Relaxed point defects in Ir2P3Sb (P21)

Each is one defect in a periodic cell, named by the atoms that it adds and removes. Nearby atoms may have rearranged, and its site needn't be the most stable one. Unless it was free, the lattice is the bulk crystal's, which may come from another functional.

One interstitial Ir atom (Ir25P36Sb12, charge +2, atomic moments summing to 0.8 μB), loosely relaxed in r2SCAN+rVV10:
73
Lattice="1.4694 0 11.2504 8.2758 -6.0155 -5.6188 8.2758 6.0155 -5.6188" pbc="T T T"
Ir 14.076 0.076 -8.188
Sb 13.06 -2.236 -7.765
P 10.565 -3.703 -6.267
P 10.594 2.306 -6.256
P 13.468 0.737 -5.986
Ir 15.753 -0.055 -5.89
Ir 9.739 -0.042 -5.878
Ir 12.77 -3.037 -5.331
Ir 12.806 2.945 -5.336
P 9.089 -2.253 -5.229
P 9.079 3.759 -5.249
P 11.952 -0.704 -4.962
Sb 9.479 -5.24 -3.463
Sb 15.491 0.754 -3.455
Sb 9.468 0.761 -3.442
P 6.38 -3.832 -3.201
P 6.325 2.196 -3.242
P 12.357 2.222 -3.227
Ir 8.483 -2.93 -3.025
Ir 8.454 3.084 -3.044
Ir 5.775 0.079 -2.587
Ir 11.821 0.117 -2.588
P 7.869 -0.838 -2.405
P 13.919 -0.797 -2.396
P 7.908 5.209 -2.411
Sb 10.792 3.829 -2.212
Sb 4.831 -2.251 -2.143
Sb 10.795 -2.196 -2.112
P 8.05 2.238 -0.803
P 8.296 -3.772 -0.668
P 14.389 2.333 -0.624
P 11.457 1.102 -0.517
P 5.105 0.741 -0.38
Ir 7.318 -0.137 -0.273
Ir 1.452 -0.039 -0.263
Ir 13.505 -0.011 -0.258
Ir 10.841 3.279 0.235
Ir 10.495 -3.073 0.309
P 6.758 -2.352 0.371
P 12.802 -2.221 0.394
P 6.761 3.768 0.378
P 3.659 -0.703 0.647
Ir 9.48 1.071 0.551
P 15.708 -0.696 0.674
P 9.767 5.385 0.659
P 9.352 -1.117 0.862
Sb 7.138 0.777 2.23
Sb 13.219 0.777 2.179
P 4.072 2.238 2.425
P 10.177 2.248 2.424
P 10.116 -3.843 2.457
Ir 6.2 -2.946 2.599
Ir 12.201 -2.911 2.584
Ir 6.193 3.11 2.574
Ir 12.265 3.105 2.659
Ir 3.544 0.114 3.032
Ir 9.517 0.069 3.105
P 5.606 -0.852 3.243
P 11.649 -0.803 3.243
Sb 8.523 -2.279 3.5
Sb 8.527 3.78 3.453
P 6.045 2.35 4.975
P 2.966 0.793 5.238
P 8.934 -5.267 5.277
P 8.947 0.762 5.285
Ir 5.262 0.016 5.353
Ir 8.291 -3.045 5.928
Ir 8.277 2.978 5.897
P 4.714 -2.178 6.054
P 7.444 -0.68 6.297
Sb 4.92 0.783 7.788
Ir 1.268 0.082 8.687
P 3.384 -0.806 8.87

One interstitial Ir atom (Ir25P36Sb12, charge -2, atomic moments summing to 0.7 μB), relaxed in r2SCAN+rVV10:
73
Lattice="1.4694 0 11.2504 8.2758 -6.0155 -5.6188 8.2758 6.0155 -5.6188" pbc="T T T"
Ir 14.071 0.086 -8.193
Sb 13.055 -2.224 -7.768
P 10.557 -3.68 -6.267
P 10.596 2.319 -6.252
P 13.474 0.762 -5.982
Ir 9.748 -0.024 -5.852
Ir 15.742 -0.036 -5.892
Ir 12.747 -3.022 -5.341
Ir 12.811 2.953 -5.33
P 9.084 -2.241 -5.235
P 9.082 3.761 -5.239
P 11.958 -0.682 -4.958
Sb 9.477 -5.237 -3.452
Sb 15.507 0.774 -3.46
Sb 9.478 0.766 -3.414
P 6.374 -3.81 -3.2
P 6.326 2.209 -3.234
P 12.375 2.231 -3.219
Ir 8.488 -2.919 -3.02
Ir 8.454 3.093 -3.043
Ir 5.734 0.089 -2.644
Ir 11.856 0.119 -2.599
P 7.855 -0.805 -2.399
P 13.944 -0.792 -2.406
P 7.906 5.211 -2.404
Sb 10.784 3.799 -2.171
Sb 4.832 -2.24 -2.125
Sb 10.812 -2.19 -2.116
P 8.319 -3.76 -0.663
P 8.075 2.21 -0.744
P 14.399 2.341 -0.622
P 11.422 1.025 -0.474
P 5.038 0.768 -0.395
Ir 1.442 -0.037 -0.255
Ir 7.15 -0.04 -0.344
Ir 13.544 -0.008 -0.268
Ir 10.588 -3.124 0.274
Ir 10.845 3.224 0.258
P 6.875 -2.246 0.434
P 12.817 -2.23 0.375
P 6.772 3.766 0.367
Ir 9.46 0.904 0.534
P 3.648 -0.702 0.644
P 15.716 -0.685 0.673
P 9.769 5.321 0.653
P 9.292 -1.293 0.874
Sb 7.167 0.779 2.164
Sb 13.207 0.778 2.17
P 10.111 -3.84 2.437
P 4.077 2.232 2.421
P 10.158 2.203 2.362
Ir 6.212 -2.927 2.611
Ir 12.2 -2.909 2.591
Ir 6.201 3.11 2.565
Ir 12.271 3.103 2.67
Ir 3.535 0.093 3.031
P 5.631 -0.82 3.224
P 11.614 -0.783 3.234
Ir 9.502 0.125 3.217
Sb 8.553 3.757 3.437
Sb 8.534 -2.229 3.484
P 6.052 2.346 4.969
P 2.98 0.738 5.242
P 8.934 -5.257 5.273
Ir 5.274 -0.006 5.337
P 8.93 0.786 5.317
Ir 8.307 -3.054 5.926
Ir 8.274 3.001 5.905
P 4.697 -2.188 6.046
P 7.442 -0.67 6.298
Sb 4.895 0.782 7.766
Ir 1.264 0.081 8.694
P 3.376 -0.812 8.871

One interstitial Sb atom (Ir24P36Sb13, charge +1), loosely relaxed in r2SCAN+rVV10:
73
Lattice="1.4694 0 11.2504 8.2758 -6.0155 -5.6188 8.2758 6.0155 -5.6188" pbc="T T T"
Ir 14.099 0.062 -8.101
Sb 13.138 -2.258 -7.682
P 10.612 2.286 -6.204
Sb 10.676 -3.746 -6.086
P 13.502 0.744 -5.905
Ir 15.772 -0.081 -5.812
Ir 9.752 -0.025 -5.825
Ir 12.836 2.958 -5.263
P 9.095 3.69 -5.163
P 8.977 -2.141 -5.12
P 12.024 -0.698 -4.89
Sb 9.47 -5.272 -3.368
Sb 9.5 0.759 -3.39
Sb 15.364 0.676 -3.347
P 6.354 -3.833 -3.095
P 6.394 2.177 -3.13
P 12.379 2.187 -3.13
Ir 8.453 -2.914 -2.985
Ir 8.502 3.065 -2.959
Ir 5.808 0.075 -2.497
Ir 11.822 0.072 -2.507
P 13.884 -0.909 -2.268
P 7.918 -0.807 -2.335
P 7.924 5.172 -2.322
Sb 10.825 -2.255 -2.191
Sb 4.804 -2.24 -2.064
Sb 10.828 3.763 -2.075
P 8.292 -3.714 -0.703
P 8.37 2.293 -0.575
P 14.315 2.304 -0.556
P 5.259 0.738 -0.279
P 11.235 0.752 -0.298
Ir 1.454 -0.168 -0.16
Ir 7.508 -0.062 -0.197
Ir 13.495 -0.039 -0.192
Ir 10.634 -3.034 0.201
P 6.812 -2.26 0.434
P 12.865 -2.264 0.4
Ir 4.718 2.973 0.394
Ir 10.576 2.955 0.356
P 6.912 3.736 0.464
P 3.709 -0.742 0.739
P 9.751 -0.695 0.697
P 9.721 5.299 0.721
P 15.694 -0.737 0.764
P 9.142 -3.952 1.586
Sb 7.249 0.745 2.228
Sb 13.257 0.778 2.237
P 4.156 2.166 2.476
P 10.139 2.188 2.484
Ir 12.326 -2.89 2.587
Ir 6.193 -2.946 2.677
Ir 6.261 3.051 2.699
Ir 12.237 3.093 2.651
Ir 3.553 0.06 3.096
Ir 9.579 0.068 3.112
Ir 9.525 -5.943 3.17
P 10.321 -3.729 3.246
P 5.657 -0.819 3.279
P 11.705 -0.8 3.28
Sb 8.575 3.745 3.561
Sb 8.462 -2.154 3.666
P 6.083 2.295 5.043
P 2.983 0.748 5.28
P 8.96 0.751 5.332
P 8.906 -5.323 5.407
Ir 5.229 -0.05 5.416
Ir 8.212 -3.024 6.042
Ir 8.295 2.936 5.989
P 4.561 -2.261 6.066
P 7.416 -0.701 6.378
Sb 4.949 0.764 7.834
P 3.373 -0.829 8.929

One interstitial Sb atom (Ir24P36Sb13, charge +3), loosely relaxed in r2SCAN+rVV10:
73
Lattice="1.4694 0 11.2504 8.2758 -6.0155 -5.6188 8.2758 6.0155 -5.6188" pbc="T T T"
Ir 14.096 0.049 -8.153
Sb 13.096 -2.288 -7.749
P 10.617 -3.739 -6.255
P 10.606 2.27 -6.257
P 13.397 0.705 -5.959
Ir 9.763 -0.078 -5.863
Ir 15.574 -0.206 -5.846
Ir 12.819 2.937 -5.314
P 9.104 -2.283 -5.237
P 9.12 3.71 -5.235
P 11.962 -0.75 -4.943
Sb 9.58 -5.251 -3.54
Sb 9.545 0.744 -3.447
Sb 15.491 0.72 -3.41
P 6.392 -3.842 -3.17
P 12.417 2.149 -3.179
P 6.404 2.162 -3.172
Ir 8.517 -2.902 -2.995
Ir 8.525 3.045 -3.016
Ir 11.861 0.035 -2.55
Ir 5.825 0.054 -2.54
P 13.963 -0.863 -2.357
P 7.938 -0.773 -2.399
P 7.883 5.131 -2.447
Sb 4.82 -2.272 -2.128
Sb 10.897 -2.27 -2.144
Sb 10.869 3.722 -2.129
P 9.076 -5.128 -1.018
P 8.361 -3.168 -0.602
P 8.366 2.224 -0.639
P 14.381 2.258 -0.608
P 5.203 0.721 -0.351
P 11.274 0.66 -0.35
Ir 1.501 -0.108 -0.269
Ir 13.534 -0.089 -0.231
Ir 7.485 -0.044 -0.233
Ir 10.6 -3.007 0.325
Ir 10.632 2.792 0.29
Ir 4.554 2.922 0.299
P 12.888 -2.281 0.425
P 6.827 3.619 0.423
P 6.718 -2.161 0.479
P 3.717 -0.751 0.663
P 9.753 -0.696 0.714
P 15.729 -0.739 0.71
Sb 9.777 5.126 0.823
Sb 7.254 0.729 2.213
Sb 13.243 0.727 2.195
P 4.16 2.147 2.427
P 10.137 -3.833 2.487
P 10.153 2.142 2.464
Ir 6.244 -2.962 2.617
Ir 12.242 -2.956 2.616
Ir 6.255 3.042 2.625
Ir 12.251 3.044 2.599
Ir 3.614 0.043 3.042
Ir 9.569 0.047 3.102
Ir 9.537 -5.93 3.191
P 5.704 -0.856 3.263
P 11.68 -0.845 3.263
Sb 8.566 -2.27 3.532
Sb 8.573 3.728 3.549
P 6.104 2.261 5.015
P 3.099 0.821 5.224
P 8.953 -5.291 5.344
P 8.968 0.715 5.306
Ir 5.281 -0.08 5.378
Ir 8.314 -3.08 5.967
P 4.617 -2.332 6.017
Ir 8.314 2.925 5.957
P 7.466 -0.736 6.329
Sb 4.97 0.735 7.811
P 3.404 -0.849 8.865

One interstitial Sb atom (Ir24P36Sb13, charge +5), loosely relaxed in r2SCAN+rVV10:
73
Lattice="1.4694 0 11.2504 8.2758 -6.0155 -5.6188 8.2758 6.0155 -5.6188" pbc="T T T"
Ir 14.091 0.08 -8.141
Sb 13.08 -2.257 -7.73
P 10.612 -3.693 -6.247
P 10.592 2.273 -6.237
P 13.454 0.742 -5.954
Ir 15.754 -0.042 -5.892
Ir 9.746 -0.052 -5.849
Ir 12.819 2.941 -5.296
P 9.069 -2.242 -5.219
P 9.104 3.701 -5.226
P 11.971 -0.722 -4.927
Sb 9.435 -5.092 -3.646
Sb 9.5 0.726 -3.425
Sb 15.508 0.766 -3.416
P 12.446 2.121 -3.204
P 6.37 2.172 -3.156
P 6.352 -3.799 -3.145
Ir 8.471 -2.883 -2.982
Ir 8.491 3.046 -3.016
Ir 5.796 0.071 -2.519
Ir 11.839 0.054 -2.528
P 7.824 5.116 -2.524
P 7.902 -0.79 -2.355
P 13.951 -0.831 -2.361
Sb 10.817 -2.257 -2.092
Sb 4.786 -2.245 -2.1
Sb 10.827 3.628 -2.101
P 8.33 -3.598 -0.606
P 8.334 2.253 -0.626
P 14.349 2.279 -0.591
P 11.233 0.639 -0.31
P 5.193 0.733 -0.31
Ir 1.509 -0.106 -0.236
Ir 7.458 -0.062 -0.218
Ir 13.508 -0.073 -0.226
Ir 10.6 2.778 0.319
Ir 4.545 2.955 0.322
Ir 10.555 -3.006 0.362
P 12.852 -2.255 0.441
P 6.779 -2.24 0.442
P 6.81 3.718 0.408
P 3.689 -0.745 0.695
P 9.687 -0.723 0.737
P 15.697 -0.725 0.713
Sb 9.762 5.077 0.973
Sb 7.216 0.748 2.213
Sb 13.223 0.742 2.204
P 4.117 2.181 2.438
P 10.108 -3.792 2.53
P 10.123 2.149 2.494
Ir 6.215 -2.934 2.624
Ir 12.22 -2.928 2.635
Ir 6.22 3.068 2.63
Ir 12.222 3.061 2.618
Ir 3.496 0.068 3.092
Ir 9.535 0.062 3.12
Ir 9.523 -5.897 3.249
P 5.636 -0.831 3.26
P 11.651 -0.82 3.278
Sb 8.525 -2.237 3.557
Sb 8.536 3.737 3.572
P 1.351 0.017 4.277
P 6.07 2.303 5.026
P 8.933 0.73 5.318
P 8.889 -5.263 5.351
Ir 5.193 -0.053 5.389
P 3.098 0.941 5.397
Ir 8.272 -3.05 5.985
P 4.577 -2.329 6.036
Ir 8.285 2.939 5.971
P 7.425 -0.713 6.346
Sb 4.957 0.761 7.861
P 3.395 -0.837 8.904

One interstitial Sb atom (Ir24P36Sb13, charge -1), loosely relaxed in r2SCAN+rVV10:
73
Lattice="1.4694 0 11.2504 8.2758 -6.0155 -5.6188 8.2758 6.0155 -5.6188" pbc="T T T"
Ir 14.115 0.095 -8.187
Sb 13.11 -2.217 -7.747
P 10.501 -3.58 -6.244
P 10.636 2.376 -6.239
P 13.522 0.746 -5.983
Ir 9.758 0.032 -5.855
Ir 15.786 -0.035 -5.885
Ir 12.765 -2.869 -5.256
P 9.045 -2.169 -5.219
P 9.051 3.845 -5.246
P 11.961 -0.624 -4.92
Sb 9.535 -5.231 -3.488
Sb 15.468 0.782 -3.46
Sb 9.506 0.801 -3.427
P 6.403 -3.797 -3.192
P 6.419 2.218 -3.237
P 12.443 2.207 -3.137
Ir 8.522 -2.912 -3.029
Ir 8.515 3.136 -3.036
Ir 5.93 0.066 -2.792
Ir 11.826 0.123 -2.523
P 7.979 -0.791 -2.378
P 13.926 -0.779 -2.362
P 7.957 5.245 -2.405
Sb 4.846 -2.197 -2.115
Sb 10.819 -2.198 -2.105
Sb 10.833 3.792 -2.12
P 8.396 -3.716 -0.645
P 3.291 -0.469 -0.606
P 8.395 2.316 -0.635
P 14.335 2.357 -0.614
Sb 5.278 0.86 -0.359
Ir 1.18 0.104 -0.311
P 11.246 0.786 -0.315
Ir 7.747 -0.053 -0.22
Ir 13.494 -0.012 -0.229
Ir 10.597 -3.009 0.32
Ir 10.572 3.004 0.306
Ir 4.734 -3.116 0.363
P 6.98 -2.284 0.403
P 12.848 -2.223 0.406
P 6.822 3.802 0.412
P 9.811 -0.67 0.724
P 15.673 -0.666 0.676
P 9.712 5.347 0.678
P 4.26 -0.928 1.173
Sb 7.282 0.812 2.181
Sb 13.253 0.807 2.2
P 10.128 -3.782 2.433
P 10.144 2.242 2.444
P 4.103 2.245 2.481
Ir 12.242 -2.886 2.62
Ir 6.222 3.126 2.617
Ir 12.245 3.126 2.599
Ir 6.288 -2.917 2.654
Ir 9.488 -5.888 3.001
Ir 9.602 0.131 3.082
Ir 3.547 0.111 3.162
P 5.727 -0.771 3.28
P 11.697 -0.76 3.268
Sb 8.603 -2.193 3.503
Sb 8.552 3.809 3.472
P 6.066 2.347 4.994
P 8.758 -5.196 5.253
P 2.951 0.794 5.318
P 8.955 0.81 5.257
Ir 5.227 -0.002 5.373
Ir 8.242 -2.985 5.923
Ir 8.28 3.024 5.903
P 4.572 -2.216 6.026
P 7.45 -0.658 6.232
Sb 4.992 0.813 7.799
P 3.319 -0.766 8.791

One interstitial Sb atom (Ir24P36Sb13, charge -3), loosely relaxed in r2SCAN+rVV10:
73
Lattice="1.4694 0 11.2504 8.2758 -6.0155 -5.6188 8.2758 6.0155 -5.6188" pbc="T T T"
Ir 13.961 0.071 -8.24
Sb 13.072 -2.26 -7.737
P 10.586 -3.722 -6.236
P 10.564 2.309 -6.237
P 13.252 0.777 -5.987
Ir 9.745 -0.064 -5.846
Ir 15.297 -0.074 -5.812
Ir 12.742 2.988 -5.31
P 9.102 -2.277 -5.211
P 9.09 3.746 -5.21
P 11.915 -0.715 -4.935
Sb 9.422 -5.243 -3.55
Sb 15.467 0.745 -3.441
Sb 9.485 0.759 -3.41
P 6.351 -3.841 -3.174
P 12.363 2.171 -3.173
P 6.395 2.191 -3.148
Ir 8.475 -2.935 -3.014
Ir 8.498 3.085 -2.981
Ir 11.812 0.034 -2.547
Ir 5.868 0.07 -2.484
P 13.93 -0.848 -2.363
P 7.83 5.196 -2.368
P 7.948 -0.828 -2.325
Sb 10.818 -2.298 -2.12
Sb 4.821 -2.244 -2.109
Sb 10.828 3.776 -2.116
P 9.183 -5.792 -0.991
P 8.324 -3.775 -0.64
P 8.355 2.273 -0.582
P 14.38 2.267 -0.598
Ir 1.462 -0.07 -0.289
P 5.201 0.738 -0.327
P 11.229 0.657 -0.342
Ir 7.478 -0.067 -0.186
Ir 13.493 -0.097 -0.238
Ir 10.635 -3.037 0.326
Ir 10.665 2.824 0.302
Ir 4.535 2.937 0.298
P 12.864 -2.294 0.439
P 6.793 3.739 0.444
P 6.757 -2.239 0.463
P 3.668 -0.709 0.627
P 9.71 -0.76 0.71
P 15.699 -0.723 0.709
Sb 10.179 5.25 0.887
Sb 13.152 0.734 2.173
Sb 7.169 0.699 2.251
P 4.102 2.158 2.405
P 10.086 -3.811 2.456
P 10.121 2.159 2.458
Ir 6.218 3.044 2.647
Ir 12.238 3.06 2.632
Ir 6.182 -2.942 2.651
Ir 12.217 -2.95 2.669
Ir 3.482 0.062 2.859
Ir 9.523 0.062 3.116
Ir 9.503 -5.905 3.192
P 11.629 -0.837 3.274
P 5.569 -0.8 3.364
Sb 8.51 -2.253 3.521
Sb 8.541 3.756 3.521
P 6.133 2.26 5.066
P 3.378 0.818 5.19
P 8.92 -5.28 5.335
P 8.976 0.726 5.342
Ir 5.532 -0.036 5.559
Ir 8.322 -3.065 5.959
Ir 8.305 2.956 5.959
P 4.712 -2.294 6.064
P 7.593 -0.735 6.388
Sb 5.013 0.775 7.893
P 3.413 -0.818 8.887

One interstitial Sb atom (Ir24P36Sb13, charge +2, atomic moments summing to 0.7 μB), loosely relaxed in r2SCAN+rVV10:
73
Lattice="1.4694 0 11.2504 8.2758 -6.0155 -5.6188 8.2758 6.0155 -5.6188" pbc="T T T"
Ir 14.099 0.014 -8.175
Sb 13.107 -2.307 -7.74
P 10.617 2.255 -6.254
P 10.614 -3.76 -6.249
P 13.452 0.682 -5.966
Ir 15.621 -0.273 -5.898
Ir 9.766 -0.099 -5.856
Ir 12.83 2.918 -5.316
P 9.106 -2.306 -5.22
P 9.127 3.697 -5.233
P 11.984 -0.765 -4.948
Sb 9.541 -5.336 -3.475
Sb 15.503 0.717 -3.471
Sb 9.562 0.72 -3.446
P 6.385 -3.866 -3.17
P 6.404 2.144 -3.182
P 12.425 2.135 -3.18
Ir 8.524 -2.933 -2.97
Ir 8.527 3.003 -3.033
Ir 11.875 0.023 -2.552
Ir 5.821 0.038 -2.546
P 13.986 -0.862 -2.368
P 7.93 -0.777 -2.402
P 7.898 5.072 -2.442
Sb 10.925 -2.283 -2.15
Sb 4.823 -2.288 -2.129
Sb 10.861 3.698 -2.133
P 8.811 -4.775 -0.998
P 8.367 2.218 -0.636
P 14.387 2.253 -0.611
P 8.432 -2.846 -0.532
P 11.306 0.679 -0.354
Ir 1.504 -0.098 -0.259
P 5.195 0.713 -0.35
Ir 13.556 -0.089 -0.235
Ir 7.471 -0.006 -0.229
Ir 10.636 -2.941 0.346
Ir 10.642 2.8 0.29
Ir 4.542 2.894 0.308
P 12.914 -2.281 0.43
P 6.808 3.599 0.423
P 6.689 -2.116 0.501
P 3.712 -0.762 0.671
P 15.747 -0.752 0.709
P 9.797 -0.647 0.734
Sb 9.756 5.151 0.742
Sb 7.254 0.724 2.226
Sb 13.251 0.719 2.193
P 4.157 2.117 2.431
P 10.146 -3.835 2.477
P 10.151 2.149 2.461
Ir 6.249 -2.967 2.623
Ir 12.253 -2.963 2.629
Ir 6.247 3.026 2.628
Ir 12.254 3.037 2.608
Ir 3.592 0.021 3.049
Ir 9.577 0.048 3.106
P 5.694 -0.862 3.272
P 11.691 -0.851 3.271
Sb 8.576 -2.278 3.536
Sb 8.569 3.73 3.536
P 6.098 2.255 5.016
P 3.006 0.817 5.2
P 8.956 -5.3 5.328
P 8.971 0.705 5.308
Ir 5.271 -0.078 5.381
Ir 8.32 2.91 5.945
Ir 8.315 -3.092 5.972
P 4.609 -2.322 6.019
P 7.456 -0.741 6.323
Sb 4.957 0.724 7.805
Ir 1.264 0.077 8.784
P 3.39 -0.857 8.864

One interstitial Sb atom (Ir24P36Sb13, charge +4, atomic moments summing to 0.7 μB), loosely relaxed in r2SCAN+rVV10:
73
Lattice="1.4694 0 11.2504 8.2758 -6.0155 -5.6188 8.2758 6.0155 -5.6188" pbc="T T T"
Ir 14.092 0.077 -8.145
Sb 13.089 -2.26 -7.728
P 10.613 -3.695 -6.251
P 10.592 2.269 -6.239
Ir 15.703 -0.062 -5.873
P 13.44 0.736 -5.949
Ir 9.748 -0.053 -5.849
Ir 12.811 2.94 -5.292
P 9.073 -2.245 -5.219
P 9.104 3.7 -5.23
P 11.967 -0.729 -4.924
Sb 9.47 -5.099 -3.664
Sb 9.504 0.735 -3.42
Sb 15.494 0.759 -3.407
P 12.418 2.134 -3.181
P 6.38 2.17 -3.151
P 6.358 -3.806 -3.15
Ir 8.475 -2.888 -2.989
Ir 8.5 3.059 -3.012
Ir 11.834 0.04 -2.532
Ir 5.8 0.064 -2.519
P 7.852 5.136 -2.495
P 7.909 -0.793 -2.355
P 13.943 -0.841 -2.359
Sb 4.791 -2.252 -2.097
Sb 10.82 -2.254 -2.092
Sb 10.834 3.658 -2.104
P 8.327 -3.609 -0.605
P 8.329 2.24 -0.625
P 14.352 2.274 -0.596
Ir 1.501 -0.119 -0.255
P 11.235 0.649 -0.324
P 5.192 0.729 -0.312
Ir 7.461 -0.065 -0.217
Ir 13.51 -0.074 -0.224
Ir 10.601 2.786 0.312
Ir 4.541 2.948 0.325
Ir 10.573 -3.001 0.369
P 12.858 -2.253 0.445
P 6.772 -2.24 0.448
P 6.803 3.702 0.411
P 3.689 -0.754 0.69
P 9.696 -0.721 0.729
P 15.701 -0.728 0.719
Sb 9.731 5.078 0.93
Sb 7.211 0.739 2.218
Sb 13.226 0.739 2.204
P 4.106 2.177 2.447
P 10.113 -3.801 2.524
P 10.124 2.146 2.487
Ir 6.21 -2.939 2.628
Ir 12.226 -2.93 2.64
Ir 6.217 3.059 2.634
Ir 12.225 3.056 2.614
Ir 3.493 0.056 3.09
Ir 9.535 0.057 3.119
Ir 9.521 -5.907 3.23
P 5.629 -0.839 3.263
P 11.653 -0.822 3.278
Sb 8.526 -2.246 3.548
Sb 8.536 3.733 3.571
P 1.297 0.258 4.328
P 6.074 2.298 5.03
P 8.898 -5.273 5.346
P 8.937 0.727 5.319
Ir 5.207 -0.064 5.397
P 3.129 0.945 5.384
Ir 8.279 -3.055 5.979
P 4.584 -2.333 6.035
Ir 8.287 2.934 5.973
P 7.432 -0.722 6.345
Sb 4.959 0.759 7.862
P 3.391 -0.842 8.886

One interstitial Sb atom (Ir24P36Sb13, charge -2, atomic moments summing to 0.8 μB), loosely relaxed in r2SCAN+rVV10:
73
Lattice="1.4694 0 11.2504 8.2758 -6.0155 -5.6188 8.2758 6.0155 -5.6188" pbc="T T T"
Ir 14.119 0.092 -8.197
Sb 13.113 -2.22 -7.76
P 10.484 -3.583 -6.245
P 10.636 2.372 -6.231
P 13.518 0.742 -5.987
Ir 9.761 0.027 -5.853
Ir 15.787 -0.038 -5.881
Ir 12.782 -2.863 -5.282
Ir 12.998 2.891 -5.259
P 9.036 -2.172 -5.219
P 9.051 3.843 -5.234
P 11.969 -0.629 -4.924
Sb 9.532 -5.226 -3.487
Sb 15.464 0.781 -3.457
Sb 9.5 0.794 -3.421
P 6.402 -3.796 -3.2
P 6.423 2.22 -3.242
P 12.44 2.207 -3.141
Ir 8.517 -2.909 -3.019
Ir 8.525 3.133 -3.025
Ir 5.911 0.069 -2.817
Ir 11.824 0.122 -2.525
P 7.961 -0.786 -2.363
P 13.925 -0.783 -2.355
P 7.959 5.242 -2.402
Sb 4.85 -2.194 -2.116
Sb 10.823 -2.203 -2.112
Sb 10.837 3.796 -2.12
P 8.392 -3.711 -0.636
P 3.295 -0.465 -0.601
P 8.394 2.313 -0.619
P 14.328 2.359 -0.612
Sb 5.296 0.858 -0.376
Ir 1.177 0.105 -0.314
P 11.248 0.786 -0.315
Ir 7.765 -0.053 -0.192
Ir 13.496 -0.013 -0.224
Ir 10.595 -3.01 0.316
Ir 10.571 3.007 0.305
P 6.979 -2.279 0.405
P 12.85 -2.226 0.409
P 6.818 3.8 0.427
P 9.825 -0.669 0.726
P 15.675 -0.669 0.672
P 9.712 5.352 0.677
P 4.27 -0.933 1.172
Sb 7.284 0.816 2.194
Sb 13.256 0.811 2.203
P 10.126 -3.777 2.433
P 10.149 2.243 2.444
P 4.104 2.249 2.459
Ir 12.243 -2.887 2.617
Ir 6.232 3.122 2.648
Ir 12.249 3.127 2.604
Ir 6.285 -2.917 2.661
Ir 9.492 -5.887 3.001
Ir 3.542 0.115 3.15
Ir 9.611 0.13 3.079
P 5.723 -0.767 3.277
P 11.703 -0.762 3.269
Sb 8.6 -2.189 3.5
Sb 8.559 3.812 3.47
P 6.063 2.348 5.003
P 8.758 -5.193 5.254
P 2.946 0.796 5.309
P 8.954 0.807 5.253
Ir 5.221 -0.003 5.374
Ir 8.225 -2.984 5.91
Ir 8.281 3.025 5.89
P 4.569 -2.215 6.029
P 7.447 -0.66 6.216
Sb 4.984 0.814 7.792
P 3.323 -0.764 8.795

One interstitial P atom (Ir24P37Sb12, charge +1), loosely relaxed in r2SCAN+rVV10:
73
Lattice="1.4694 0 11.2504 8.2758 -6.0155 -5.6188 8.2758 6.0155 -5.6188" pbc="T T T"
Ir 14.1 0.068 -8.183
Sb 13.043 -2.227 -7.756
P 10.558 -3.704 -6.28
P 10.632 2.306 -6.263
P 13.488 0.735 -5.975
Ir 15.759 -0.081 -5.891
Ir 9.759 -0.042 -5.879
Ir 12.711 -3.044 -5.315
Ir 12.841 2.952 -5.309
P 9.112 3.766 -5.303
P 9.091 -2.255 -5.243
P 11.947 -0.709 -4.938
Sb 9.509 -5.236 -3.473
Sb 15.506 0.742 -3.457
Sb 9.494 0.771 -3.454
P 6.303 2.2 -3.276
P 6.403 -3.833 -3.197
P 12.378 2.195 -3.176
Ir 8.485 3.121 -3.15
Ir 8.503 -2.922 -3.029
Ir 5.795 0.069 -2.584
Ir 11.819 0.079 -2.55
P 7.907 -0.816 -2.4
P 13.924 -0.818 -2.392
P 7.94 5.228 -2.443
Sb 4.867 -2.256 -2.118
Sb 10.825 -2.247 -2.13
Sb 10.776 3.729 -2.085
P 7.587 2.335 -1.174
P 8.348 -3.717 -0.641
P 14.395 2.295 -0.63
Ir 13.532 -0.056 -0.253
Ir 1.477 -0.042 -0.279
Ir 7.429 -0.037 -0.253
P 5.119 0.711 -0.347
P 11.303 0.728 -0.333
Ir 10.562 -3.054 0.294
P 6.655 3.783 0.347
P 6.831 -2.286 0.404
P 12.843 -2.26 0.387
Ir 10.797 2.928 0.361
P 8.722 2.154 0.498
P 3.675 -0.739 0.688
P 9.74 -0.718 0.69
P 15.732 -0.709 0.667
P 9.759 5.323 0.681
Sb 7.179 0.736 2.244
Sb 13.256 0.755 2.179
P 10.117 -3.827 2.426
P 4.074 2.168 2.434
P 10.225 2.189 2.539
Ir 6.227 -2.951 2.604
Ir 12.215 -2.924 2.585
Ir 6.161 3.074 2.619
Ir 12.309 3.089 2.639
Ir 3.524 0.044 3.082
Ir 9.557 0.071 3.08
P 11.668 -0.811 3.236
P 5.619 -0.869 3.253
Sb 8.559 -2.256 3.488
Sb 8.537 3.772 3.455
P 6.059 2.316 4.972
P 8.961 -5.271 5.267
P 2.959 0.747 5.271
P 8.954 0.746 5.272
Ir 5.251 -0.039 5.369
Ir 8.309 -3.058 5.921
Ir 8.276 2.969 5.882
P 4.706 -2.247 6.026
P 7.456 -0.706 6.293
Sb 4.94 0.769 7.786
Ir 1.29 0.071 8.673
P 3.406 -0.818 8.856
